Relaxed structures from a DFT study of Si at the Σ3 (110) twist grain boundary in bcc Mo

They can include metastable forms and reference structures, such as a clean host or a free molecule. Learned potentials proposed many of the starting structures, and made any amorphous part.

A periodic cell (Mo155Si), relaxed in r2SCAN with the first 24 atoms held:
156
Lattice="7.7178 5.4573 0 -7.7178 5.4573 0 -1.2939 -1.0299 29.1011" pbc="T T T"
Mo -3.859 4.106 0.008
Mo 3.859 4.106 0.008
Mo -3.859 6.834 0.008
Mo 3.859 6.834 0.008
Mo -1.278 2.285 0.075
Mo 1.276 3.164 0.08
Mo -1.278 5.014 0.075
Mo 6.44 5.014 0.075
Mo -6.442 5.892 0.08
Mo 1.276 5.893 0.08
Mo -1.278 7.742 0.075
Mo 1.276 8.621 0.08
Mo -3.873 1.317 26.81
Mo 1.288 2.204 26.816
Mo -3.873 4.046 26.81
Mo 3.845 4.046 26.81
Mo -6.43 4.932 26.816
Mo 1.288 4.933 26.816
Mo -3.873 6.774 26.81
Mo 1.288 7.661 26.816
Mo -1.293 0.379 26.88
Mo -1.293 3.108 26.88
Mo -1.293 5.836 26.88
Mo -1.293 8.565 26.88
Mo 0.001 1.364 2.288
Mo 2.575 2.279 2.275
Mo -2.574 3.183 2.275
Mo 0 4.093 2.288
Mo -5.143 5.007 2.275
Mo 2.575 5.008 2.274
Mo -2.573 5.912 2.275
Mo 5.145 5.912 2.276
Mo 0 6.822 2.288
Mo 2.575 7.737 2.275
Mo -2.574 8.641 2.275
Mo 0 9.55 2.289
Mo -1.288 2.281 4.507
Mo 1.288 3.185 4.505
Mo -3.858 4.097 4.5
Mo 3.86 4.097 4.501
Mo -1.287 5.009 4.506
Mo 6.431 5.01 4.507
Mo -6.43 5.914 4.505
Mo 1.289 5.914 4.504
Mo -3.858 6.826 4.5
Mo 3.859 6.825 4.499
Mo -1.287 7.738 4.506
Mo 1.288 8.642 4.506
Mo 0 1.371 6.738
Mo 2.576 2.279 6.739
Mo -2.575 3.19 6.735
Mo 0 4.1 6.735
Mo -5.142 5.009 6.739
Mo 2.575 5.009 6.738
Mo -2.575 5.92 6.736
Mo 5.143 5.918 6.737
Mo -0.001 6.829 6.737
Mo 2.576 7.737 6.738
Mo -2.576 8.648 6.735
Mo 0 9.559 6.737
Mo -1.287 2.285 8.965
Mo 1.287 3.187 8.969
Mo -3.861 4.105 8.976
Mo 3.858 4.101 8.972
Mo -1.29 5.011 8.966
Mo 6.431 5.016 8.971
Mo -6.43 5.919 8.971
Mo 1.287 5.917 8.964
Mo -3.86 6.829 8.975
Mo 3.862 6.833 8.972
Mo -1.287 7.747 8.97
Mo 1.289 8.649 8.966
Mo 0.008 1.38 11.2
Mo 2.573 2.283 11.204
Mo -2.578 3.196 11.208
Mo -0.004 4.11 11.18
Mo -5.149 5.014 11.204
Mo 2.573 5.017 11.188
Mo -2.58 5.921 11.198
Mo 5.147 5.918 11.195
Mo -0.003 6.836 11.175
Mo 2.576 7.742 11.19
Mo -2.579 8.643 11.198
Mo 0.009 9.574 11.195
Mo -1.27 2.306 13.395
Mo 1.27 3.197 13.381
Mo -1.278 5.044 13.382
Mo 6.448 5.036 13.38
Mo 1.273 5.91 13.388
Mo -1.279 7.77 13.384
Mo 1.27 8.618 13.377
Mo -3.862 4.091 13.477
Mo 3.858 4.089 13.453
Mo -6.404 5.913 13.48
Mo -3.861 6.812 13.479
Mo 3.855 6.817 13.451
Mo -0.006 1.298 15.687
Mo -2.595 2.197 15.744
Mo -5.156 3.103 15.743
Mo -0.004 4.039 15.682
Mo 5.13 4.925 15.735
Mo 2.571 5.809 15.744
Mo -0.006 6.765 15.671
Mo -2.609 7.643 15.742
Mo 0.003 9.502 15.691
Mo 2.575 3.07 15.753
Mo -2.576 4.926 15.75
Si -5.095 5.815 15.817
Mo -1.301 0.381 17.943
Mo 1.284 2.183 17.911
Mo -1.294 3.106 17.939
Mo -3.888 4.044 17.912
Mo 3.848 4.024 17.945
Mo 1.276 4.932 17.933
Mo -1.288 5.832 17.939
Mo 3.851 6.742 17.942
Mo 1.279 7.655 17.931
Mo -1.293 8.561 17.94
Mo -6.452 4.935 17.952
Mo -3.857 6.752 17.973
Mo -2.589 2.219 20.146
Mo -0.004 4.012 20.142
Mo -0.014 1.296 20.159
Mo -5.154 3.109 20.157
Mo 2.562 3.111 20.163
Mo -2.575 4.93 20.166
Mo 5.142 4.933 20.159
Mo -5.158 5.839 20.166
Mo 2.561 5.838 20.157
Mo -0.011 6.751 20.155
Mo -2.574 7.664 20.161
Mo -0.012 9.476 20.152
Mo -1.294 0.386 22.389
Mo -3.866 1.298 22.389
Mo 1.274 2.201 22.392
Mo -1.293 3.113 22.397
Mo -3.868 4.027 22.391
Mo 3.851 4.025 22.387
Mo -6.442 4.93 22.392
Mo 1.274 4.93 22.39
Mo -1.297 5.841 22.388
Mo -3.866 6.756 22.392
Mo 1.274 7.66 22.387
Mo -1.294 8.573 22.404
Mo -0.01 1.3 24.617
Mo -2.578 2.203 24.613
Mo -5.153 3.118 24.605
Mo 2.563 3.12 24.606
Mo -7.728 4.029 24.614
Mo -0.011 4.03 24.613
Mo -2.578 4.932 24.616
Mo 5.138 4.935 24.621
Mo -5.154 5.848 24.602
Mo 2.564 5.847 24.602
Mo -0.008 6.757 24.62
Mo -2.577 7.661 24.613

A periodic cell (Mo155Si), relaxed in r2SCAN with the first 24 atoms held:
156
Lattice="7.7178 5.4573 0 -7.7178 5.4573 0 -1.2939 -1.0299 29.1011" pbc="T T T"
Mo -3.859 4.106 0.008
Mo 3.859 4.106 0.008
Mo -3.859 6.834 0.008
Mo 3.859 6.834 0.008
Mo -1.278 2.285 0.075
Mo 1.276 3.164 0.08
Mo -1.278 5.014 0.075
Mo 6.44 5.014 0.075
Mo -6.442 5.892 0.08
Mo 1.276 5.893 0.08
Mo -1.278 7.742 0.075
Mo 1.276 8.621 0.08
Mo -3.873 1.317 26.81
Mo 1.288 2.204 26.816
Mo -3.873 4.046 26.81
Mo 3.845 4.046 26.81
Mo -6.43 4.932 26.816
Mo 1.288 4.933 26.816
Mo -3.873 6.774 26.81
Mo 1.288 7.661 26.816
Mo -1.293 0.379 26.88
Mo -1.293 3.108 26.88
Mo -1.293 5.836 26.88
Mo -1.293 8.565 26.88
Mo 0.002 1.358 2.287
Mo 2.577 2.273 2.277
Mo -2.571 3.177 2.273
Mo 0.001 4.087 2.291
Mo -5.141 5.001 2.275
Mo 2.576 5.001 2.274
Mo -2.571 5.905 2.277
Mo 5.146 5.906 2.277
Mo 0.002 6.817 2.286
Mo 2.577 7.73 2.278
Mo -2.572 8.635 2.275
Mo 0.003 9.545 2.29
Mo -1.284 2.269 4.509
Mo 1.291 3.174 4.505
Mo -3.854 4.086 4.502
Mo 3.864 4.086 4.503
Mo -1.283 5.001 4.502
Mo 6.434 4.998 4.506
Mo -6.426 5.902 4.508
Mo 1.291 5.902 4.507
Mo -3.856 6.815 4.5
Mo 3.861 6.813 4.495
Mo -1.284 7.726 4.508
Mo 1.291 8.63 4.505
Mo 0.005 1.353 6.735
Mo 2.582 2.262 6.737
Mo -2.57 3.174 6.73
Mo 0.006 4.08 6.741
Mo -5.139 4.992 6.737
Mo 2.581 4.992 6.738
Mo -2.57 5.903 6.744
Mo 5.15 5.9 6.745
Mo 0.005 6.811 6.739
Mo 2.581 7.721 6.741
Mo -2.571 8.63 6.736
Mo 0.006 9.539 6.737
Mo -1.287 2.264 8.965
Mo 1.293 3.17 8.962
Mo -3.849 4.076 8.974
Mo 3.859 4.069 8.986
Mo -1.284 4.991 8.969
Mo 6.432 4.988 8.961
Mo -6.421 5.896 8.957
Mo 1.295 5.897 8.969
Mo -3.85 6.811 8.968
Mo 3.865 6.808 8.973
Mo -1.272 7.733 8.982
Mo 1.294 8.624 8.968
Mo -0.004 1.356 11.152
Mo 2.569 2.237 11.225
Mo -2.567 3.159 11.193
Mo 0.01 4.084 11.185
Mo -5.123 4.987 11.177
Mo 2.58 4.988 11.2
Mo -2.557 5.894 11.193
Mo 5.144 5.886 11.198
Mo 0.008 6.803 11.188
Mo 2.579 7.71 11.202
Mo -2.567 8.62 11.193
Mo 0.031 9.561 11.219
Si -6.482 5.879 13.296
Mo -1.245 2.251 13.382
Mo 1.282 3.131 13.383
Mo -3.854 4.069 13.44
Mo -1.269 4.994 13.392
Mo 6.439 4.994 13.376
Mo 1.284 5.871 13.394
Mo -1.262 7.726 13.384
Mo 1.294 8.624 13.395
Mo 3.858 4.069 13.458
Mo -3.858 6.782 13.45
Mo 3.863 6.795 13.463
Mo -0.001 1.316 15.649
Mo -5.187 5.848 15.649
Mo -2.584 2.233 15.744
Mo -0.004 4.049 15.677
Mo -2.594 4.959 15.748
Mo 5.135 4.965 15.743
Mo -0.002 6.774 15.681
Mo -2.595 7.68 15.732
Mo -0.016 9.499 15.673
Mo -5.138 3.098 15.753
Mo 2.587 3.136 15.762
Mo 2.579 5.844 15.753
Mo -1.286 0.402 17.936
Mo 1.279 2.222 17.926
Mo -1.286 3.12 17.933
Mo -3.876 4.051 17.932
Mo -6.435 4.952 17.923
Mo 1.278 4.955 17.945
Mo -1.294 5.854 17.936
Mo -3.874 6.769 17.932
Mo 1.276 7.679 17.943
Mo -1.288 8.587 17.925
Mo 3.86 4.043 17.951
Mo 3.858 6.769 17.954
Mo -0.006 1.307 20.15
Mo -2.578 2.226 20.157
Mo -5.154 3.128 20.159
Mo 2.565 3.122 20.157
Mo -0.008 4.038 20.153
Mo 5.145 4.947 20.16
Mo -2.577 4.951 20.156
Mo -5.155 5.854 20.155
Mo 2.565 5.853 20.163
Mo -0.01 6.77 20.154
Mo -2.577 7.677 20.161
Mo -0.006 9.499 20.15
Mo -1.292 0.396 22.396
Mo -3.863 1.31 22.391
Mo 1.276 2.212 22.389
Mo -1.291 3.124 22.396
Mo -3.865 4.04 22.39
Mo 3.853 4.038 22.392
Mo -6.441 4.942 22.389
Mo 1.277 4.941 22.39
Mo -1.293 5.852 22.396
Mo -3.864 6.767 22.388
Mo 1.276 7.671 22.39
Mo -1.293 8.582 22.398
Mo -0.009 1.306 24.616
Mo -2.578 2.21 24.614
Mo -5.153 3.124 24.605
Mo 2.565 3.125 24.604
Mo -7.726 4.035 24.615
Mo -0.009 4.034 24.614
Mo -2.577 4.938 24.615
Mo 5.141 4.939 24.616
Mo -5.153 5.854 24.605
Mo 2.564 5.854 24.605
Mo -0.008 6.763 24.616
Mo -2.577 7.667 24.614

A periodic cell (Mo155Si), relaxed in r2SCAN with the first 24 atoms held:
156
Lattice="7.7178 5.4573 0 -7.7178 5.4573 0 -1.2939 -1.0299 29.1011" pbc="T T T"
Mo -3.859 4.106 0.008
Mo 3.859 4.106 0.008
Mo -3.859 6.834 0.008
Mo 3.859 6.834 0.008
Mo -1.278 2.285 0.075
Mo 1.276 3.164 0.08
Mo -1.278 5.014 0.075
Mo 6.44 5.014 0.075
Mo -6.442 5.892 0.08
Mo 1.276 5.893 0.08
Mo -1.278 7.742 0.075
Mo 1.276 8.621 0.08
Mo -3.873 1.317 26.81
Mo 1.288 2.204 26.816
Mo -3.873 4.046 26.81
Mo 3.845 4.046 26.81
Mo -6.43 4.932 26.816
Mo 1.288 4.933 26.816
Mo -3.873 6.774 26.81
Mo 1.288 7.661 26.816
Mo -1.293 0.379 26.88
Mo -1.293 3.108 26.88
Mo -1.293 5.836 26.88
Mo -1.293 8.565 26.88
Mo -0.001 1.358 2.288
Mo 2.574 2.272 2.275
Mo -2.574 3.177 2.274
Mo -0.001 4.086 2.288
Mo -5.144 5.001 2.276
Mo 2.574 5.001 2.276
Mo -2.574 5.905 2.275
Mo 5.144 5.905 2.274
Mo 0 6.815 2.288
Mo 2.574 7.729 2.275
Mo -2.574 8.634 2.275
Mo 0 9.543 2.288
Mo -1.288 2.267 4.506
Mo 1.288 3.171 4.506
Mo -3.86 4.084 4.5
Mo 3.859 4.085 4.499
Mo -1.288 4.995 4.505
Mo 6.429 4.995 4.505
Mo -6.431 5.899 4.504
Mo 1.286 5.899 4.506
Mo -3.86 6.813 4.5
Mo 3.858 6.813 4.5
Mo -1.288 7.724 4.506
Mo 1.287 8.628 4.505
Mo -0.001 1.35 6.734
Mo 2.574 2.26 6.735
Mo -2.577 3.171 6.737
Mo -0.001 4.079 6.738
Mo -5.144 4.988 6.738
Mo 2.574 4.989 6.738
Mo -2.577 5.898 6.737
Mo 5.141 5.899 6.736
Mo -0.001 6.806 6.737
Mo 2.574 7.717 6.737
Mo -2.577 8.628 6.736
Mo -0.001 9.535 6.736
Mo -1.29 2.261 8.969
Mo 1.285 3.163 8.964
Mo -3.859 4.076 8.974
Mo 3.854 4.073 8.971
Mo -1.29 4.987 8.972
Mo 6.429 4.989 8.963
Mo -6.43 5.894 8.965
Mo 1.284 5.891 8.97
Mo -3.859 6.801 8.976
Mo 3.857 6.805 8.972
Mo -1.291 7.714 8.967
Mo 1.284 8.616 8.969
Mo 0.003 1.339 11.178
Mo 2.574 2.252 11.206
Mo -2.576 3.163 11.205
Mo -0.011 4.07 11.197
Mo -5.141 4.982 11.196
Mo 2.569 4.986 11.195
Mo -2.573 5.888 11.207
Mo 5.142 5.886 11.187
Mo -0.013 6.789 11.196
Mo 2.576 7.719 11.198
Mo -2.578 8.619 11.189
Mo 0 9.527 11.175
Mo -1.266 2.248 13.37
Mo 1.268 3.149 13.397
Mo 6.444 4.997 13.382
Mo -6.437 5.865 13.383
Mo 1.269 5.872 13.382
Mo -1.273 7.743 13.378
Mo 1.278 8.598 13.386
Mo -3.856 4.066 13.481
Mo 3.862 4.067 13.451
Mo -1.321 4.991 13.483
Mo -3.865 6.8 13.465
Mo 3.86 6.795 13.455
Mo -0.004 1.326 15.676
Mo -2.58 2.258 15.749
Mo 2.591 3.136 15.748
Mo -5.107 3.155 15.747
Mo -0.001 4.067 15.682
Mo 5.141 4.977 15.739
Mo 2.584 5.867 15.74
Mo -0.001 6.781 15.693
Mo -2.568 7.687 15.739
Mo 0.001 9.512 15.668
Si -2.628 4.974 15.828
Mo -5.147 5.869 15.754
Mo -1.282 0.407 17.932
Mo 1.286 2.235 17.937
Mo -1.291 3.158 17.908
Mo 3.863 4.052 17.941
Mo -6.436 4.968 17.936
Mo 1.295 4.959 17.94
Mo -3.832 6.75 17.911
Mo 3.866 6.77 17.944
Mo 1.288 7.696 17.938
Mo -1.283 8.601 17.932
Mo -3.865 4.043 17.977
Mo -1.269 5.865 17.954
Mo -0.006 1.327 20.141
Mo 2.583 3.119 20.145
Mo -2.567 2.226 20.163
Mo -5.148 3.132 20.161
Mo 0.005 4.043 20.158
Mo -2.564 4.958 20.168
Mo 5.15 4.958 20.157
Mo -5.15 5.866 20.165
Mo 2.57 5.862 20.158
Mo 0.004 6.778 20.154
Mo -2.569 7.687 20.158
Mo 0.002 9.502 20.155
Mo -1.286 0.4 22.396
Mo -3.858 1.315 22.387
Mo 1.281 2.218 22.391
Mo -1.287 3.13 22.398
Mo -3.859 4.043 22.392
Mo 3.859 4.043 22.389
Mo -6.433 4.948 22.382
Mo 1.282 4.945 22.382
Mo -1.288 5.858 22.398
Mo -3.858 6.772 22.391
Mo 1.282 7.674 22.396
Mo -1.286 8.586 22.394
Mo -0.004 1.308 24.613
Mo -2.573 2.212 24.616
Mo -5.15 3.128 24.602
Mo 2.568 3.128 24.602
Mo -7.725 4.04 24.621
Mo -0.005 4.039 24.617
Mo -2.573 4.942 24.613
Mo 5.145 4.942 24.613
Mo -5.15 5.856 24.605
Mo 2.57 5.853 24.61
Mo -0.004 6.766 24.614
Mo -2.575 7.67 24.616

A periodic cell (Mo155Si), relaxed in r2SCAN with the first 24 atoms held:
156
Lattice="7.7178 5.4573 0 -7.7178 5.4573 0 -1.2939 -1.0299 29.1011" pbc="T T T"
Mo -3.859 4.106 0.008
Mo 3.859 4.106 0.008
Mo -3.859 6.834 0.008
Mo 3.859 6.834 0.008
Mo -1.278 2.285 0.075
Mo 1.276 3.164 0.08
Mo -1.278 5.014 0.075
Mo 6.44 5.014 0.075
Mo -6.442 5.892 0.08
Mo 1.276 5.893 0.08
Mo -1.278 7.742 0.075
Mo 1.276 8.621 0.08
Mo -3.873 1.317 26.81
Mo 1.288 2.204 26.816
Mo -3.873 4.046 26.81
Mo 3.845 4.046 26.81
Mo -6.43 4.932 26.816
Mo 1.288 4.933 26.816
Mo -3.873 6.774 26.81
Mo 1.288 7.661 26.816
Mo -1.293 0.379 26.88
Mo -1.293 3.108 26.88
Mo -1.293 5.836 26.88
Mo -1.293 8.565 26.88
Mo 0 1.363 2.291
Mo 2.574 2.278 2.273
Mo -2.575 3.182 2.277
Mo 0 4.091 2.287
Mo -5.144 5.007 2.277
Mo 2.574 5.006 2.277
Mo -2.575 5.911 2.275
Mo 5.144 5.911 2.273
Mo -0.002 6.82 2.291
Mo 2.574 7.735 2.276
Mo -2.575 8.64 2.278
Mo -0.001 9.547 2.286
Mo -1.289 2.277 4.506
Mo 1.286 3.183 4.508
Mo -3.86 4.094 4.5
Mo 3.858 4.097 4.495
Mo -1.29 5.007 4.508
Mo 6.428 5.007 4.508
Mo -6.433 5.908 4.5
Mo 1.286 5.911 4.505
Mo -3.862 6.823 4.502
Mo 3.856 6.823 4.503
Mo -1.289 7.736 4.506
Mo 1.286 8.64 4.507
Mo -0.003 1.37 6.741
Mo 2.572 2.276 6.73
Mo -2.579 3.187 6.735
Mo -0.003 4.097 6.735
Mo -5.146 5.004 6.745
Mo 2.57 5.007 6.746
Mo -2.577 5.915 6.735
Mo 5.138 5.916 6.737
Mo -0.004 6.826 6.738
Mo 2.573 7.735 6.738
Mo -2.579 8.643 6.74
Mo -0.003 9.553 6.739
Mo -1.293 2.279 8.963
Mo 1.287 3.185 8.966
Mo -3.867 4.096 8.968
Mo 3.854 4.097 8.972
Mo -1.296 5.009 8.959
Mo 6.424 5.009 8.969
Mo -6.433 5.915 8.968
Mo 1.286 5.917 8.961
Mo -3.866 6.83 8.974
Mo 3.86 6.836 8.985
Mo -1.293 7.739 8.968
Mo 1.273 8.63 8.98
Mo -0.009 1.366 11.185
Mo 2.569 2.285 11.193
Mo -2.57 3.207 11.223
Mo 0.004 4.094 11.156
Mo -5.159 5.008 11.191
Mo 2.574 5.015 11.195
Mo -2.591 5.913 11.18
Mo 5.139 5.916 11.199
Mo -0.029 6.803 11.217
Mo 2.568 7.74 11.192
Mo -2.577 8.65 11.201
Mo -0.006 9.562 11.187
Si -1.236 5.035 13.313
Mo -1.28 2.324 13.38
Mo 1.252 3.197 13.387
Mo -3.862 4.095 13.446
Mo 6.435 5.041 13.389
Mo -6.446 5.914 13.395
Mo 1.28 5.911 13.378
Mo -3.854 6.805 13.442
Mo -1.292 7.746 13.39
Mo 1.264 8.64 13.386
Mo 3.856 4.084 13.462
Mo 3.858 6.809 13.453
Mo -0.002 1.309 15.679
Mo -5.134 3.1 15.736
Mo 2.576 3.092 15.75
Mo -0.003 4.045 15.652
Mo -2.545 4.94 15.653
Mo 5.131 4.942 15.745
Mo 2.576 5.819 15.747
Mo -0.004 6.764 15.658
Mo -0.006 9.498 15.68
Mo -2.591 2.199 15.75
Mo -5.134 5.827 15.753
Mo -2.591 7.691 15.753
Mo -1.288 0.382 17.943
Mo 1.276 2.215 17.933
Mo -1.288 3.114 17.927
Mo -3.852 4.021 17.93
Mo -6.433 4.939 17.936
Mo 1.276 4.935 17.933
Mo -1.293 5.842 17.927
Mo -3.851 6.74 17.934
Mo 3.852 6.747 17.949
Mo 1.278 7.662 17.924
Mo -1.285 8.571 17.941
Mo 3.853 4.021 17.955
Mo -0.006 6.751 20.149
Mo -0.005 1.297 20.153
Mo -2.574 2.212 20.156
Mo -5.15 3.114 20.161
Mo 2.569 3.109 20.157
Mo -0.006 4.028 20.151
Mo -2.573 4.937 20.155
Mo 5.143 4.939 20.163
Mo -5.15 5.84 20.156
Mo 2.565 5.846 20.159
Mo -2.574 7.665 20.16
Mo -0.003 9.479 20.153
Mo -1.291 0.388 22.396
Mo -3.863 1.301 22.392
Mo 1.278 2.204 22.39
Mo -1.29 3.116 22.395
Mo -3.862 4.029 22.388
Mo 3.854 4.029 22.39
Mo -6.438 4.934 22.389
Mo 1.278 4.932 22.389
Mo -1.29 5.845 22.396
Mo -3.862 6.757 22.39
Mo 1.279 7.662 22.39
Mo -1.289 8.573 22.396
Mo -0.007 1.302 24.614
Mo -2.576 2.205 24.616
Mo -5.153 3.121 24.603
Mo 2.566 3.121 24.604
Mo -7.726 4.031 24.616
Mo -0.007 4.031 24.615
Mo -2.576 4.934 24.615
Mo 5.143 4.934 24.615
Mo -5.152 5.849 24.604
Mo 2.566 5.849 24.604
Mo -0.007 6.759 24.615
Mo -2.577 7.663 24.615

A periodic cell (Mo155Si), relaxed in r2SCAN with the first 24 atoms held:
156
Lattice="7.7178 5.4573 0 -7.7178 5.4573 0 -1.2939 -1.0299 29.1011" pbc="T T T"
Mo -3.859 4.106 0.008
Mo 3.859 4.106 0.008
Mo -3.859 6.834 0.008
Mo 3.859 6.834 0.008
Mo -1.278 2.285 0.075
Mo 1.276 3.164 0.08
Mo -1.278 5.014 0.075
Mo 6.44 5.014 0.075
Mo -6.442 5.892 0.08
Mo 1.276 5.893 0.08
Mo -1.278 7.742 0.075
Mo 1.276 8.621 0.08
Mo -3.873 1.317 26.81
Mo 1.288 2.204 26.816
Mo -3.873 4.046 26.81
Mo 3.845 4.046 26.81
Mo -6.43 4.932 26.816
Mo 1.288 4.933 26.816
Mo -3.873 6.774 26.81
Mo 1.288 7.661 26.816
Mo -1.293 0.379 26.88
Mo -1.293 3.108 26.88
Mo -1.293 5.836 26.88
Mo -1.293 8.565 26.88
Mo -0.003 1.372 2.289
Mo 2.572 2.287 2.275
Mo -2.576 3.191 2.277
Mo -0.003 4.1 2.287
Mo -5.146 5.016 2.277
Mo 2.572 5.016 2.277
Mo -2.577 5.919 2.275
Mo 5.141 5.919 2.274
Mo -0.003 6.829 2.289
Mo 2.572 7.745 2.274
Mo -2.576 8.649 2.277
Mo -0.003 9.558 2.288
Mo -1.294 2.293 4.503
Mo 1.281 3.2 4.506
Mo -3.864 4.111 4.501
Mo 3.854 4.111 4.5
Mo -1.293 5.024 4.507
Mo 6.426 5.026 4.508
Mo -6.435 5.928 4.505
Mo 1.283 5.93 4.502
Mo -3.864 6.84 4.502
Mo 3.853 6.84 4.501
Mo -1.293 7.753 4.506
Mo 1.281 8.656 4.507
Mo -0.008 1.395 6.742
Mo 2.567 2.301 6.738
Mo -2.583 3.215 6.737
Mo -0.009 4.121 6.729
Mo -5.151 5.031 6.738
Mo 2.565 5.029 6.74
Mo -2.584 5.942 6.735
Mo 5.134 5.94 6.737
Mo -0.01 6.85 6.742
Mo 2.566 7.76 6.74
Mo -2.584 8.671 6.734
Mo -0.009 9.579 6.737
Mo -1.298 2.315 8.967
Mo 1.273 3.223 8.967
Mo -3.869 4.132 8.971
Mo 3.843 4.129 8.97
Mo -1.301 5.043 8.969
Mo 6.413 5.037 8.975
Mo -6.443 5.947 8.963
Mo 1.274 5.948 8.965
Mo -3.872 6.861 8.965
Mo 3.847 6.86 8.97
Mo -1.297 7.775 8.964
Mo 1.282 8.685 8.975
Mo -0.02 1.417 11.176
Mo 2.557 2.317 11.194
Mo -2.594 3.223 11.196
Mo -0.018 4.145 11.181
Mo -5.148 5.068 11.213
Mo 2.561 5.057 11.194
Mo -2.592 5.965 11.19
Mo 5.128 5.957 11.191
Mo -0.012 6.874 11.178
Mo 2.556 7.775 11.194
Mo -2.599 8.672 11.205
Mo -0.012 9.604 11.181
Mo -1.291 2.35 13.385
Mo 1.263 3.237 13.389
Mo -3.871 4.119 13.446
Mo 3.838 4.101 13.441
Mo -1.326 5.106 13.397
Mo 6.429 5.094 13.379
Mo -6.447 5.964 13.383
Mo 1.256 5.96 13.395
Si -3.88 6.837 13.435
Mo 3.843 6.837 13.447
Mo -1.298 7.816 13.371
Mo 1.26 8.681 13.394
Mo -0.02 1.291 15.686
Mo -2.592 2.165 15.735
Mo 2.566 3.026 15.716
Mo -5.151 3.052 15.748
Mo -0.013 4.017 15.691
Mo -2.59 4.884 15.745
Mo 5.12 4.887 15.728
Mo -5.126 5.793 15.708
Mo 2.564 5.781 15.745
Mo -0.01 6.74 15.691
Mo -2.603 7.598 15.698
Mo -0.014 9.475 15.685
Mo -1.295 0.353 17.936
Mo 1.275 2.172 17.931
Mo -1.297 3.083 17.937
Mo -3.874 3.988 17.946
Mo 3.853 3.98 17.935
Mo -6.444 4.907 17.932
Mo 1.28 4.897 17.931
Mo -1.296 5.813 17.94
Mo 3.85 6.713 17.946
Mo 1.271 7.632 17.94
Mo -1.296 8.537 17.928
Mo -3.866 6.714 17.953
Mo -0.01 1.268 20.15
Mo -0.012 6.731 20.15
Mo -2.58 2.184 20.16
Mo -5.158 3.088 20.158
Mo 2.562 3.087 20.159
Mo -0.01 4 20.153
Mo -2.58 4.911 20.165
Mo 5.139 4.908 20.157
Mo -5.153 5.818 20.156
Mo 2.564 5.814 20.158
Mo -2.58 7.641 20.16
Mo -0.011 9.458 20.161
Mo -1.295 0.373 22.398
Mo -3.866 1.283 22.389
Mo 1.276 2.186 22.39
Mo -1.293 3.098 22.395
Mo -3.867 4.012 22.391
Mo 3.851 4.012 22.39
Mo -6.445 4.916 22.389
Mo 1.274 4.917 22.39
Mo -1.295 5.829 22.396
Mo -3.866 6.741 22.391
Mo 1.275 7.641 22.393
Mo -1.293 8.557 22.394
Mo -0.009 1.293 24.615
Mo -2.579 2.197 24.616
Mo -5.154 3.111 24.604
Mo 2.563 3.111 24.604
Mo -7.727 4.023 24.616
Mo -0.01 4.022 24.614
Mo -2.577 4.924 24.615
Mo 5.139 4.924 24.615
Mo -5.154 5.84 24.605
Mo 2.564 5.839 24.605
Mo -0.01 6.751 24.616
Mo -2.578 7.654 24.615
